Relaxed structures from a DFT study of a stack of MoSe2, MoSe2 and WSe2 (bottom to top) in AbA BaB AcA stacking; sites lettered from the bottom, anions in capitals, strained to a common lattice

They can include metastable forms, forms that only their symmetry keeps from distorting, and reference structures, such as a clean host or a free molecule. Many lattices were held, and may come from another functional.

A free-standing sheet (2 Mo, 6 Se and 1 W atoms), relaxed in r2SCAN+rVV10:
9
Lattice="2.8601 -1.6513 0 2.8601 1.6513 0 0 0 31" pbc="T T F"
Se 0 0 7.251
Mo 1.907 0 8.911
Se 0 0 10.573
Se 1.907 0 13.827
Mo 0 0 15.488
Se 1.907 0 17.149
Se 0 0 20.42
W 3.813 0 22.088
Se 0 0 23.755

A free-standing sheet (2 Mo, 6 Se and 1 W atoms), relaxed in rev-vdW-DF2:
9
Lattice="2.8541 -1.6478 0 2.8541 1.6478 0 0 0 31" pbc="T T F"
Se 0 0 7.287
Mo 1.903 0 8.964
Se 0 0 10.644
Se 1.903 0 13.807
Mo 0 0 15.487
Se 1.903 0 17.167
Se 0 0 20.34
W 3.805 0 22.029
Se 0 0 23.717

A free-standing sheet (2 Mo, 6 Se and 1 W atoms), relaxed in optB86b-vdW:
9
Lattice="2.8518 -1.6465 0 2.8518 1.6465 0 0 0 31" pbc="T T F"
Se 0 0 7.274
Mo 1.901 0 8.952
Se 0 0 10.633
Se 1.901 0 13.805
Mo 0 0 15.486
Se 1.901 0 17.166
Se 0 0 20.352
W 3.802 0 22.042
Se 0 0 23.73

A free-standing sheet (2 Mo, 6 Se and 1 W atoms), relaxed in LDA:
9
Lattice="2.812 -1.6235 0 2.812 1.6235 0 0 0 31" pbc="T T F"
Se 0 0 7.444
Mo 1.875 0 9.104
Se 0 0 10.769
Se 1.875 0 13.817
Mo 0 0 15.481
Se 1.875 0 17.145
Se 0 0 20.216
W 3.749 0 21.89
Se 0 0 23.563
